Relaxed structures: Fm-3m HfB12(110) on F-43m TiNiSn(110)

2 cells of HfB12(110) on 3 of TiNiSn(110), with [001] along [1-1-2]; the film is strained by −2.0% and −2.0% in the plane and +0.7% along its normal. The learned potential PET-MAD placed the film on the substrate, for up to three pairs of terminations. DFT then relaxed up to 6 Å on each side of the interface, with the rest of the substrate held and the rest of the film rigid, and the same atoms of each slab alone.

The interface (96 B, 8 Hf, 33 Ni, 33 Sn and 33 Ti atoms), relaxed in r2SCAN+rVV10:
203
Lattice="4.1671 5.8931 0 -8.3341 5.8931 0 0 0 46.08" pbc="T T F"
Sn 0.001 2.871 7.034
Sn -4.166 8.764 7.034
Sn 0.001 8.764 7.034
Ni -2.083 4.353 7.309
Ni 2.085 4.353 7.309
Ti -4.166 5.792 7.321
Ti 0.001 5.792 7.321
Ni -2.083 10.246 7.309
Ti -4.166 11.685 7.321
Ti -2.081 2.945 9.226
Ti -6.248 8.838 9.226
Ti -2.081 8.838 9.226
Ni 0 1.463 9.257
Sn -6.25 5.905 9.297
Sn -2.083 5.905 9.297
Sn 2.084 5.905 9.297
Ni -4.167 7.356 9.257
Ni 0 7.356 9.257
Sn -4.167 2.948 11.333
Sn 0 2.948 11.333
Sn -4.167 8.841 11.333
Ti 0.001 0.003 11.355
Ni -2.083 4.418 11.352
Ni 2.084 4.418 11.352
Ti -4.166 5.896 11.355
Ti 0.001 5.896 11.355
Ni -2.083 10.311 11.352
Ni 0 1.473 13.418
Ti -2.083 2.947 13.418
Ti 2.084 2.947 13.418
Sn -6.251 5.893 13.418
Sn -2.083 5.893 13.418
Sn 2.083 5.893 13.418
Ni -4.167 7.366 13.418
Ni 0 7.366 13.418
Ti -2.083 8.84 13.418
Ti 0 0 15.501
Sn -4.167 2.947 15.501
Sn 0 2.947 15.501
Ni -6.251 4.42 15.501
Ni -2.084 4.42 15.501
Ni 2.083 4.42 15.501
Ti -4.167 5.893 15.501
Ti 0 5.893 15.501
Sn -4.167 8.84 15.501
Ni 0 1.473 17.585
Ti -2.083 2.947 17.585
Ti 2.084 2.947 17.585
Sn -6.251 5.893 17.585
Sn -2.083 5.893 17.585
Sn 2.083 5.893 17.585
Ni -4.167 7.366 17.585
Ni 0 7.366 17.585
Ti -2.083 8.84 17.585
Ti 0 0 19.668
Sn -4.167 2.947 19.668
Sn 0 2.947 19.668
Ni -6.251 4.42 19.668
Ni -2.084 4.42 19.668
Ni 2.083 4.42 19.668
Ti -4.167 5.893 19.668
Ti 0 5.893 19.668
Sn -4.167 8.84 19.668
Ni 0 1.473 21.752
Ti -2.083 2.947 21.752
Ti 2.084 2.947 21.752
Sn -6.251 5.893 21.752
Sn -2.083 5.893 21.752
Sn 2.083 5.893 21.752
Ni -4.167 7.366 21.752
Ni 0 7.366 21.752
Ti -2.083 8.84 21.752
Sn -4.167 2.967 23.808
Sn 0.02 2.96 23.803
Ni -2.075 4.428 23.835
Ti -4.179 5.912 23.849
Ti 0 5.901 23.838
Sn -4.187 8.857 23.806
Ti 0.001 0.011 23.866
Ni -6.261 4.43 23.852
Ni 2.085 4.441 23.861
Ti -2.013 2.956 25.835
Ni -0.021 7.336 25.821
Ti -2.143 8.8 25.837
Ni 0.037 1.475 25.875
Ti 2.071 2.938 25.889
Sn -2.129 5.9 25.946
Ni -4.195 7.405 25.896
Sn -6.234 5.866 26.003
Sn 2.082 5.901 26.002
Sn -4.075 3.064 27.636
Sn 0.006 2.993 27.893
Sn -4.298 8.985 27.905
Ni -2.027 4.514 28.02
Ti -0.112 6.074 28.141
Ni -2.073 10.27 28.062
Ti 0.033 0.103 28.272
Ni 1.954 4.737 28.295
Ti -4.114 6.029 28.286
B 2.169 6.571 29.529
B -4.837 4.165 29.657
B -5.948 5.5 29.722
B -0.963 8.254 29.697
B -0.411 1.565 29.804
B 0.516 4.414 29.83
B -3.044 4.639 29.808
B 0.569 7.452 29.758
B -4.042 7.725 29.843
B -3.293 10.503 29.867
B -1.252 4.561 30.352
B -0.066 5.934 30.518
B -7.976 6.068 30.539
B -3.372 6.213 30.511
B -2.395 7.72 30.499
B -3.828 3.152 30.608
B -0.161 3.087 30.701
B 1.606 5.343 30.712
B -5.125 6.687 30.678
B -3.55 9.058 30.781
B 1.622 3.583 31.057
B -5.265 8.47 31.053
Hf -1.785 1.561 31.786
B -1.137 5.582 31.841
Hf -6.059 4.644 31.874
B -2.443 6.611 31.872
B -1.139 3.897 32.144
B -4.043 6.022 32.185
B 0.424 6.113 32.234
B -2.531 8.255 32.235
B -3.895 3.125 32.285
B -8.056 6.064 32.312
B 0.433 3.181 32.388
B 1.655 4.876 32.406
B -5.291 7.223 32.377
B -4.121 8.935 32.422
B 0.309 1.72 33.234
B -2.477 3.578 33.178
B -3.914 4.614 33.181
B 0.059 4.711 33.178
B 2.99 5.509 33.235
B -6.614 6.629 33.244
B -3.752 7.43 33.199
B 0.288 7.526 33.198
B -1.145 8.571 33.196
B -3.956 10.403 33.26
B -1.142 1.164 34.083
B -2.484 2.12 34.139
B -5.308 4.139 34.143
B -6.663 5.081 34.112
Hf -6.01 9.035 34.305
Hf -1.852 6.11 34.359
B 0.229 4.626 34.949
B -3.938 7.573 34.949
B 0.257 1.658 35.008
B -2.484 3.621 35.009
B -3.91 4.605 35.008
B 3.034 5.588 35.008
B -6.651 6.567 35.009
B 0.27 7.517 35.007
B -1.133 8.534 35.008
B -3.897 10.464 35.007
B 0.228 3.104 35.811
B 1.663 5.136 35.814
B -3.939 6.05 35.811
B -2.504 8.082 35.814
B -1.175 4.096 35.901
B 0.258 6.126 35.901
B -5.342 7.043 35.901
B -3.909 9.073 35.901
B -3.851 3.091 35.964
B -8.018 6.037 35.964
Hf -1.77 1.618 36.502
Hf -5.937 4.565 36.502
B 1.582 3.669 36.707
B -1.235 5.661 36.651
B -2.585 6.616 36.707
B -5.402 8.607 36.651
B 0.099 3.104 37.552
B 1.621 5.256 37.554
B -4.068 6.051 37.552
B -2.546 8.203 37.554
B -3.71 2.99 37.685
B -1.158 4.333 37.736
B -7.877 5.937 37.685
B 0.042 6.03 37.737
B -5.325 7.28 37.736
B -4.125 8.976 37.737
B 0.15 1.697 38.529
B 0.366 4.53 38.506
B -4.017 4.644 38.529
B 2.962 5.671 38.536
B -3.801 7.477 38.506
B -1.205 8.618 38.536
B -2.55 3.893 38.651
B -6.718 6.84 38.651
B -0.007 7.488 38.653
B -4.174 10.434 38.653
Hf 2.174 3.248 38.926
Hf -1.993 6.195 38.926
B -2.674 2.258 38.989
B -6.841 5.205 38.989
B -1.372 1.333 39.085
B -5.54 4.28 39.085

The strained slab of Fm-3m HfB12(110) alone (96 B and 8 Hf atoms), relaxed in r2SCAN+rVV10:
104
Lattice="4.1671 5.8931 0 -8.3341 5.8931 0 0 0 23.04" pbc="T T F"
B -1.286 8.72 6.646
B -5.526 4.39 6.66
B -7.718 6.503 6.787
B -6.272 5.798 7.002
B -0.392 7.602 7.151
B -0.376 1.753 7.328
B 0.407 4.624 7.289
B -4.142 7.871 7.316
B -2.981 4.769 7.353
B -4.127 3.497 7.718
B -1.274 4.703 7.733
B 3.293 6.112 7.722
B -3.454 6.368 7.723
B -0.052 6.161 7.816
B -2.489 7.93 7.772
B -3.666 10.997 7.793
B -0.206 3.255 8.002
B 1.639 5.475 8.048
B -5.235 6.824 7.969
B -3.734 9.295 8.07
B -5.375 8.608 8.348
B 1.533 3.734 8.358
Hf -1.885 1.759 9.12
B -2.494 6.771 9.121
Hf -6.018 4.752 9.173
B -1.148 5.758 9.172
B -1.208 4.055 9.448
B -3.992 3.294 9.453
B -8.18 6.06 9.496
B -4.079 6.162 9.462
B -2.612 8.398 9.536
B 0.413 6.247 9.561
B 0.367 3.322 9.713
B -5.36 7.347 9.676
B -4.237 9.025 9.749
B 1.552 4.94 9.76
B -2.575 3.7 10.432
B 0.224 1.822 10.484
B -3.952 4.764 10.469
B -0.036 4.857 10.47
B 2.903 5.617 10.53
B -6.702 6.727 10.488
B -3.816 7.549 10.471
B 0.245 7.696 10.46
B -1.211 8.695 10.458
B -4.04 10.496 10.556
B -1.213 1.294 11.345
B -2.554 2.262 11.432
B -5.367 4.265 11.408
B -6.74 5.199 11.359
Hf 2.24 3.244 11.606
Hf -1.94 6.254 11.649
B 0.155 4.755 12.227
B -4.012 7.702 12.227
B 0.183 1.788 12.286
B -2.558 3.75 12.287
B -3.984 4.734 12.286
B 2.96 5.717 12.286
B -6.725 6.696 12.287
B 0.196 7.647 12.286
B -1.207 8.664 12.286
B -3.971 10.593 12.286
B 0.154 3.233 13.089
B 1.589 5.265 13.092
B -4.013 6.179 13.089
B -2.578 8.211 13.092
B -3.925 3.22 13.242
B -1.249 4.225 13.18
B -8.092 6.166 13.242
B 0.184 6.255 13.179
B -5.416 7.172 13.18
B -3.983 9.202 13.179
Hf -1.844 1.747 13.78
Hf -6.011 4.694 13.78
B -1.309 5.79 13.929
B -5.476 8.736 13.929
B 1.508 3.798 13.985
B -2.66 6.745 13.985
B 0.025 3.234 14.83
B 1.547 5.386 14.832
B -4.142 6.18 14.83
B -2.62 8.332 14.832
B -3.784 3.119 14.963
B -1.232 4.462 15.014
B -7.952 6.066 14.963
B -0.032 6.159 15.015
B -5.399 7.409 15.014
B -4.199 9.105 15.015
B 0.076 1.826 15.807
B 0.292 4.659 15.784
B -4.091 4.773 15.807
B 2.888 5.8 15.814
B -3.875 7.606 15.784
B -1.279 8.747 15.814
B -2.624 4.022 15.929
B -6.792 6.969 15.929
B -0.081 7.617 15.931
B -4.248 10.564 15.931
Hf 2.1 3.378 16.205
Hf -2.067 6.324 16.205
B -2.748 2.387 16.267
B -6.915 5.334 16.267
B -1.447 1.462 16.363
B -5.614 4.409 16.363

The interface (96 B, 8 Hf, 33 Ni, 33 Sn and 33 Ti atoms), relaxed in r2SCAN+rVV10:
203
Lattice="4.1671 5.8931 0 -8.3341 5.8931 0 0 0 46.08" pbc="T T F"
Sn 0.001 2.871 6.769
Sn -4.166 8.764 6.769
Sn 0.001 8.764 6.769
Ni -2.083 4.353 7.044
Ni 2.085 4.353 7.044
Ni -2.083 10.246 7.044
Ti -4.166 5.792 7.056
Ti 0.001 5.792 7.056
Ti -4.166 11.685 7.056
Ni 0 1.463 8.992
Ti -2.081 2.945 8.96
Sn -6.25 5.905 9.031
Sn -2.083 5.905 9.031
Sn 2.084 5.905 9.031
Ni -4.167 7.356 8.992
Ni 0 7.356 8.992
Ti -6.248 8.838 8.96
Ti -2.081 8.838 8.96
Ti 0.001 0.003 11.089
Sn -4.167 2.948 11.068
Sn 0 2.948 11.068
Ni -2.083 4.418 11.087
Ni 2.084 4.418 11.087
Ti -4.166 5.896 11.089
Ti 0.001 5.896 11.089
Sn -4.167 8.841 11.068
Ni -2.083 10.311 11.087
Ni 0 1.473 13.152
Ti -2.083 2.947 13.152
Ti 2.084 2.947 13.152
Sn -6.251 5.893 13.152
Sn -2.083 5.893 13.152
Sn 2.083 5.893 13.152
Ni -4.167 7.366 13.152
Ni 0 7.366 13.152
Ti -2.083 8.84 13.152
Ti 0 0 15.236
Sn -4.167 2.947 15.236
Sn 0 2.947 15.236
Ni -6.251 4.42 15.236
Ni -2.084 4.42 15.236
Ni 2.083 4.42 15.236
Ti -4.167 5.893 15.236
Ti 0 5.893 15.236
Sn -4.167 8.84 15.236
Ni 0 1.473 17.319
Ti -2.083 2.947 17.319
Ti 2.084 2.947 17.319
Sn -6.251 5.893 17.319
Sn -2.083 5.893 17.319
Sn 2.083 5.893 17.319
Ni -4.167 7.366 17.319
Ni 0 7.366 17.319
Ti -2.083 8.84 17.319
Ti 0 0 19.403
Sn -4.167 2.947 19.403
Sn 0 2.947 19.403
Ni -6.251 4.42 19.403
Ni -2.084 4.42 19.403
Ni 2.083 4.42 19.403
Ti -4.167 5.893 19.403
Ti 0 5.893 19.403
Sn -4.167 8.84 19.403
Ni 0 1.473 21.486
Ti -2.083 2.947 21.486
Ti 2.084 2.947 21.486
Sn -6.251 5.893 21.486
Sn -2.083 5.893 21.486
Sn 2.083 5.893 21.486
Ni -4.167 7.366 21.486
Ni 0 7.366 21.486
Ti -2.083 8.84 21.486
Sn 0.016 2.963 23.539
Ti -0.002 0.011 23.569
Sn -4.173 2.962 23.557
Ni -2.077 4.433 23.569
Ni 2.085 4.425 23.576
Ti -4.167 5.9 23.585
Ti 0.005 5.907 23.576
Sn -4.182 8.846 23.554
Ni -2.094 10.307 23.58
Ni 0.017 1.514 25.617
Ti -2.048 2.965 25.572
Ni -4.205 7.374 25.63
Ni 0.038 7.362 25.6
Ti -2.146 8.811 25.63
Ti 2.075 2.934 25.656
Sn -6.306 5.847 25.675
Sn -2.062 5.901 25.687
Sn 2.127 5.878 25.663
Sn -4.098 2.956 27.568
Sn -0.124 3.164 27.622
Ti -4.257 5.817 27.624
Ni 2.079 4.453 27.85
Ti -8.313 5.913 27.813
Ti 0.101 5.982 27.818
Ni -2.107 10.142 27.823
Sn -4.315 8.667 27.882
Ni -2.197 4.724 27.992
B 2.247 6.122 29.037
B -0.661 1.662 29.204
B -2.191 8.633 29.168
B -3.597 4.228 29.477
B -5.174 5.315 29.473
B -1.113 5.64 29.52
B -5.506 7.149 29.522
B 3.145 4.827 29.566
B -7.389 6.87 29.584
B -1.046 7.413 29.595
B 0.568 8.329 29.921
B 1.976 7.409 30.028
B -2.242 10.158 30.016
B -3.565 11.143 30.046
Hf 1.432 3.217 30.498
Hf -3.102 6.326 30.492
B 2.014 5.694 30.834
B -0.698 1.944 30.969
B -2.158 8.629 30.974
B -5.01 4.838 31.135
B -1.019 5.051 31.117
B -5.054 7.762 31.145
B -3.622 3.696 31.179
B -0.532 7.871 31.233
B -4.827 10.773 31.227
B -7.757 6.599 31.258
B -0.661 3.436 31.832
B 0.621 5.179 31.779
B -3.53 8.24 31.924
B -2.233 4.186 32.047
B 3.181 6.427 32
B -4.974 6.241 32.063
B -6.421 7.17 32.129
B -4.89 9.308 32.052
B -0.932 9.314 32.058
B -0.523 6.417 32.152
B -2.129 5.812 32.731
B 1.98 2.869 32.906
B 0.653 3.836 32.885
B -3.513 6.76 32.876
Hf -2.893 10.752 33.119
Hf 1.216 7.899 33.182
B 0.597 5.432 33.645
B -0.83 3.361 33.699
B 3.299 6.366 33.714
B -3.557 8.289 33.746
B -0.845 9.293 33.749
B -2.246 4.383 33.794
B -4.944 6.311 33.808
B -0.844 6.37 33.836
B -6.4 7.301 33.847
B -4.978 9.313 33.812
B -0.835 1.956 34.636
B -5.002 4.902 34.636
B 1.919 5.847 34.636
B -2.249 8.793 34.636
B 0.59 0.969 34.674
B -3.577 3.916 34.674
B 3.324 4.834 34.673
B -0.829 4.871 34.662
B -4.996 7.818 34.662
B -0.843 7.78 34.673
Hf 1.237 3.412 35.394
Hf -2.93 6.359 35.394
B 1.935 7.337 35.528
B 0.577 8.297 35.525
B -2.232 10.284 35.528
B -3.59 11.244 35.525
B -0.806 4.853 36.301
B -4.973 7.8 36.301
B -0.791 1.976 36.425
B -4.958 4.923 36.425
B 1.912 5.805 36.423
B -2.256 8.752 36.423
B 0.619 0.973 36.509
B -3.548 3.919 36.509
B 3.323 4.806 36.507
B -0.844 7.753 36.507
B -0.709 3.431 37.282
B 0.567 5.245 37.284
B -0.86 6.25 37.346
B -4.877 6.378 37.282
B -3.6 8.192 37.284
B -5.027 9.197 37.346
B -2.14 4.427 37.352
B 3.312 6.364 37.425
B -6.307 7.374 37.352
B -0.855 9.31 37.425
Hf 1.235 7.826 37.722
Hf -2.933 10.773 37.722
B 0.621 3.864 38.568
B -2.031 5.712 38.588
B -3.547 6.81 38.568
B -6.198 8.659 38.588
B -1.294 3.991 38.936
B -0.198 5.589 38.941
B -5.461 6.938 38.936
B -4.365 8.536 38.941
B 2.817 6.686 39.1
B -1.35 9.632 39.1
B 1.352 5.941 39.313
B -2.816 8.888 39.313
B -1.171 2.408 39.354
B -5.338 5.354 39.354

The strained slab of Fm-3m HfB12(110) alone (96 B and 8 Hf atoms), relaxed in r2SCAN+rVV10:
104
Lattice="4.1671 5.8931 0 -8.3341 5.8931 0 0 0 24" pbc="T T F"
B -2.804 4.416 6.901
B -1.056 6.897 6.891
B -6.972 7.36 6.902
B -5.225 9.843 6.89
B -1.33 5.236 7.172
B -5.498 8.182 7.172
B -0.21 1.276 7.285
B -4.376 4.222 7.285
B 2.787 5.5 7.286
B -1.381 8.447 7.286
B 2.14 7.205 7.605
B 0.587 8.312 7.555
B -2.026 10.153 7.605
B -3.579 11.261 7.554
Hf 1.134 3.493 8.343
Hf -3.032 6.44 8.343
B -0.9 4.938 8.821
B -5.068 7.885 8.821
B 0.517 0.825 8.943
B -0.897 1.864 8.87
B -3.65 3.771 8.942
B -5.063 4.811 8.869
B 3.453 4.975 8.941
B 1.999 5.956 8.867
B -0.715 7.921 8.941
B -2.168 8.903 8.867
B -0.872 3.352 9.699
B 0.605 5.438 9.697
B -5.039 6.299 9.699
B -3.562 8.385 9.698
B -2.299 4.32 9.804
B -0.782 6.463 9.802
B -6.466 7.266 9.804
B -4.949 9.41 9.801
B 3.319 6.374 9.947
B -0.848 9.32 9.947
B 1.903 2.957 10.601
B 0.541 3.919 10.626
B -2.264 5.903 10.602
B -3.626 6.866 10.626
Hf 1.247 7.84 10.876
Hf -2.92 10.787 10.876
B -0.887 3.409 11.512
B 0.547 5.435 11.513
B -5.054 6.356 11.512
B -3.62 8.381 11.513
B -2.301 4.44 11.576
B -0.895 6.426 11.574
B 3.304 6.385 11.568
B -6.468 7.387 11.576
B -0.863 9.332 11.568
B -5.062 9.372 11.574
B -0.877 2.002 12.418
B -5.044 4.949 12.418
B -0.871 4.918 12.445
B 1.876 5.894 12.419
B -5.038 7.865 12.445
B -2.291 8.84 12.419
B 0.548 1.016 12.457
B -3.619 3.963 12.457
B 3.282 4.88 12.455
B -0.885 7.827 12.455
Hf 1.195 3.459 13.176
Hf -2.972 6.406 13.176
B 1.893 7.384 13.31
B 0.534 8.344 13.307
B -2.275 10.331 13.31
B -3.633 11.291 13.307
B -0.848 4.9 14.083
B -5.015 7.847 14.083
B -0.833 2.023 14.207
B -5.001 4.97 14.207
B 1.869 5.852 14.206
B -2.298 8.799 14.206
B 0.577 1.02 14.292
B -3.591 3.966 14.292
B 3.281 4.853 14.289
B -0.886 7.8 14.289
B -0.752 3.478 15.064
B -2.183 4.474 15.134
B 0.525 5.292 15.066
B -0.902 6.297 15.128
B -4.919 6.425 15.064
B -6.35 7.421 15.134
B -3.642 8.239 15.066
B -5.069 9.244 15.128
B 3.27 6.411 15.207
B -0.897 9.357 15.207
Hf 1.192 7.873 15.504
Hf -2.975 10.82 15.504
B 0.578 3.91 16.35
B -2.073 5.759 16.37
B -3.589 6.857 16.35
B -6.24 8.706 16.37
B -1.336 4.038 16.718
B -0.24 5.636 16.723
B -5.503 6.985 16.718
B -4.407 8.583 16.723
B 2.775 6.733 16.882
B -1.393 9.679 16.882
B -1.213 2.454 17.137
B -5.38 5.401 17.137
B 1.309 5.988 17.095
B -2.858 8.934 17.095

The interface (96 B, 8 Hf, 33 Ni, 33 Sn and 33 Ti atoms), relaxed in r2SCAN+rVV10:
203
Lattice="4.1671 5.8931 0 -8.3341 5.8931 0 0 0 46.08" pbc="T T F"
Sn 0.001 2.871 7.017
Sn -4.166 8.764 7.017
Sn 0.001 8.764 7.017
Ni -2.083 4.353 7.292
Ni 2.085 4.353 7.292
Ti -4.166 5.792 7.304
Ti 0.001 5.792 7.304
Ni -2.083 10.246 7.292
Ti -4.166 11.685 7.304
Ni 0 1.463 9.24
Ti -2.081 2.945 9.209
Ni -4.167 7.356 9.24
Ni 0 7.356 9.24
Ti -6.248 8.838 9.209
Ti -2.081 8.838 9.209
Sn -6.25 5.905 9.279
Sn -2.083 5.905 9.279
Sn 2.084 5.905 9.279
Ti 0.001 0.003 11.338
Sn -4.167 2.948 11.316
Sn 0 2.948 11.316
Ni -2.083 4.418 11.335
Ni 2.084 4.418 11.335
Ti -4.166 5.896 11.338
Ti 0.001 5.896 11.338
Sn -4.167 8.841 11.316
Ni -2.083 10.311 11.335
Ni 0 1.473 13.4
Ti -2.083 2.947 13.4
Ti 2.084 2.947 13.4
Sn -6.251 5.893 13.4
Sn -2.083 5.893 13.4
Sn 2.083 5.893 13.4
Ni -4.167 7.366 13.4
Ni 0 7.366 13.4
Ti -2.083 8.84 13.4
Ti 0 0 15.484
Sn -4.167 2.947 15.484
Sn 0 2.947 15.484
Ni -6.251 4.42 15.484
Ni -2.084 4.42 15.484
Ni 2.083 4.42 15.484
Ti -4.167 5.893 15.484
Ti 0 5.893 15.484
Sn -4.167 8.84 15.484
Ni 0 1.473 17.567
Ti -2.083 2.947 17.567
Ti 2.084 2.947 17.567
Sn -6.251 5.893 17.567
Sn -2.083 5.893 17.567
Sn 2.083 5.893 17.567
Ni -4.167 7.366 17.567
Ni 0 7.366 17.567
Ti -2.083 8.84 17.567
Ti 0 0 19.651
Sn -4.167 2.947 19.651
Sn 0 2.947 19.651
Ni -6.251 4.42 19.651
Ni -2.084 4.42 19.651
Ni 2.083 4.42 19.651
Ti -4.167 5.893 19.651
Ti 0 5.893 19.651
Sn -4.167 8.84 19.651
Ni 0 1.473 21.735
Ti -2.083 2.947 21.735
Ti 2.084 2.947 21.735
Sn -6.251 5.893 21.735
Sn -2.083 5.893 21.735
Sn 2.083 5.893 21.735
Ni -4.167 7.366 21.735
Ni 0 7.366 21.735
Ti -2.083 8.84 21.735
Sn -4.174 2.966 23.808
Sn -0.006 2.957 23.803
Ni -2.087 4.428 23.836
Ni 2.092 4.401 23.759
Ti -8.304 5.907 23.809
Ti -0.017 5.901 23.804
Sn -4.149 8.841 23.808
Ni -6.252 4.434 23.852
Ti -4.185 5.904 23.852
Sn 2.11 5.981 25.735
Ti -6.232 8.808 25.815
Ni 0.018 1.512 25.905
Ti -2.077 2.98 25.891
Sn -2.084 5.893 25.939
Ni -4.182 7.348 25.913
Ni -0.009 7.379 25.854
Ti -2.098 8.83 25.915
Sn -6.293 5.855 25.998
Ni 2.118 4.415 27.588
Ti 0.125 5.766 27.909
Sn -0.019 8.738 27.945
Sn 0.016 2.993 27.953
Ti -4.17 5.84 28.008
Sn -4.118 8.835 28.008
Ni -2.148 4.473 28.094
Ti 3.992 5.944 28.139
Ni -6.171 4.398 28.157
B -6.731 5.935 29.546
B -2.518 3.064 29.624
B -1.217 2.017 29.757
B -5.351 5.109 29.873
Hf -1.915 7.004 29.853
Hf 2.197 4.035 29.971
B 0.056 5.618 30.244
B 2.85 6.319 30.206
B -1.355 9.335 30.208
B 0.251 2.693 30.337
B -2.592 4.662 30.255
B -3.893 5.743 30.287
B -6.825 7.44 30.373
B 0.137 8.482 30.352
B -4.189 8.578 30.354
B -4.02 11.446 30.413
B -4.229 4.262 31.083
B -0.102 1.237 31.196
B 0.167 4.153 31.235
B -1.294 5.073 31.235
B 1.486 5.959 31.194
B -3.948 7.119 31.242
B -2.702 8.897 31.176
B 0.152 7.072 31.258
B -5.49 7.94 31.293
B -4.01 10.036 31.306
Hf -1.998 2.691 32.183
B 1.538 4.568 32.226
Hf -6.221 5.648 32.199
B -1.276 6.571 32.156
B -2.602 7.521 32.21
B -5.46 9.499 32.203
B -0.011 1.242 32.924
B -4.149 4.174 32.853
B 0.092 4.116 33.035
B -1.336 5.08 33.013
B 1.488 6.099 33.006
B -4.052 7.06 33.031
B 0.099 7.119 33.03
B -2.671 9.045 33
B -5.499 8.012 33.052
B -4.069 10.058 33.053
B -2.698 4.597 33.797
B -4.104 5.639 33.827
B -6.867 7.543 33.822
B 0.1 8.565 33.803
B -1.352 9.544 33.821
B -4.08 11.504 33.827
B 0.074 2.71 33.86
B 0.063 5.621 33.935
B 2.796 6.575 33.855
B -4.094 8.559 33.942
B -1.344 2.191 34.747
B -2.68 3.135 34.747
Hf 2.153 4.136 34.745
B -5.512 5.138 34.747
B -6.848 6.081 34.747
Hf -2.014 7.082 34.745
B 0.121 2.758 35.611
B -2.629 4.699 35.614
B 0.069 5.611 35.62
B -4.046 5.704 35.611
B 2.775 6.513 35.611
B -6.796 7.646 35.614
B 0.029 8.458 35.614
B -4.098 8.557 35.62
B -1.392 9.46 35.611
B -4.138 11.405 35.614
B 0.072 1.189 36.318
B -4.095 4.136 36.318
B 0.162 4.154 36.563
B -1.328 5.194 36.569
B 1.473 6.007 36.562
B -4.005 7.101 36.563
B -0.003 7.066 36.571
B -5.495 8.141 36.569
B -2.694 8.954 36.562
B -4.17 10.013 36.571
Hf -2.015 2.659 37.349
Hf -6.182 5.605 37.349
B 1.452 4.633 37.765
B -1.304 6.581 37.764
B -2.715 7.58 37.765
B -5.471 9.527 37.764
B 0.076 1.185 37.9
B -4.091 4.131 37.9
B -0.038 3.943 38.421
B -1.467 4.949 38.425
B 1.606 6.27 38.421
B -4.205 6.89 38.421
B 0.18 7.279 38.429
B -5.635 7.896 38.425
B -2.561 9.217 38.421
B -3.987 10.225 38.429
B 0.067 5.614 38.811
B -4.1 8.561 38.811
B -1.151 1.016 39.055
B -0.17 2.401 39.056
B -3.857 2.926 39.061
B -5.318 3.962 39.055
B -2.871 4.307 39.063
B -4.337 5.348 39.056
B -8.024 5.872 39.061
B -7.038 7.254 39.063

The strained slab of Fm-3m HfB12(110) alone (96 B and 8 Hf atoms), relaxed in r2SCAN+rVV10:
104
Lattice="4.1671 5.8931 0 -8.3341 5.8931 0 0 0 22.4" pbc="T T F"
B -1.566 2.341 6.494
B -5.734 5.288 6.494
B -2.848 3.262 6.583
Hf 2.007 4.244 6.614
B -7.015 6.209 6.583
Hf -2.16 7.19 6.614
B -2.741 4.883 6.979
B -6.908 7.829 6.978
B -0.174 8.504 6.981
B -4.341 11.451 6.981
B 0.216 5.509 7.115
B 2.841 6.727 7.147
B -3.95 8.455 7.115
B -1.326 9.674 7.148
B -0.063 2.629 7.155
B -4.23 5.575 7.155
B 0.288 1.04 7.939
B -3.879 3.986 7.94
B -1.323 5.327 7.894
B -0.123 7.021 7.894
B -5.49 8.274 7.893
B -4.29 9.968 7.894
B -0.1 4.092 8.062
B 1.449 6.279 8.059
B -4.268 7.038 8.062
B -2.718 9.226 8.059
B 1.368 4.695 8.843
B -2.799 7.642 8.842
B -1.449 6.688 8.922
B -5.616 9.634 8.922
Hf -2.005 2.663 9.111
Hf -6.172 5.609 9.112
B 0.138 1.145 9.697
B -4.029 4.092 9.698
B 0.04 4.127 9.813
B -1.362 5.162 9.753
B 1.462 6.139 9.811
B -4.127 7.073 9.813
B 0.017 7.115 9.754
B -5.529 8.108 9.752
B -2.705 9.086 9.811
B -4.149 10.061 9.753
B 0.058 2.684 10.61
B -2.658 4.662 10.631
B -4.109 5.631 10.61
B 2.827 6.603 10.609
B -6.825 7.609 10.631
B 0.057 8.503 10.632
B -1.34 9.549 10.609
B -4.11 11.449 10.632
B 0.058 5.623 10.716
B -4.109 8.569 10.716
B -1.35 2.199 11.534
B -2.686 3.143 11.535
Hf 2.147 4.144 11.532
B -5.517 5.146 11.534
B -6.854 6.09 11.535
Hf -2.02 7.09 11.532
B 0.115 2.766 12.398
B -2.635 4.707 12.401
B 0.063 5.619 12.407
B -4.052 5.712 12.398
B 2.77 6.521 12.398
B -6.802 7.654 12.401
B 0.023 8.466 12.401
B -4.104 8.566 12.407
B -1.398 9.468 12.398
B -4.144 11.413 12.401
B 0.066 1.198 13.105
B -4.101 4.144 13.105
B 1.467 6.015 13.349
B -2.7 8.962 13.349
B 0.156 4.162 13.35
B -1.334 5.202 13.356
B -4.011 7.109 13.35
B -0.009 7.074 13.358
B -5.501 8.149 13.356
B -4.176 10.021 13.358
Hf -2.021 2.667 14.136
Hf -6.188 5.613 14.136
B 1.446 4.641 14.552
B -1.31 6.589 14.551
B -2.721 7.588 14.552
B -5.477 9.536 14.551
B 0.07 1.193 14.687
B -4.097 4.139 14.687
B -0.044 3.951 15.208
B -1.473 4.958 15.212
B 1.6 6.278 15.208
B -4.211 6.898 15.208
B 0.174 7.287 15.217
B -5.64 7.904 15.212
B -2.567 9.225 15.208
B -3.993 10.233 15.217
B 0.062 5.622 15.599
B -4.106 8.569 15.599
B -1.157 1.024 15.842
B -0.176 2.409 15.844
B -3.863 2.934 15.849
B -5.324 3.97 15.842
B -2.877 4.315 15.85
B -4.343 5.356 15.844
B -8.03 5.88 15.849
B -7.044 7.262 15.85
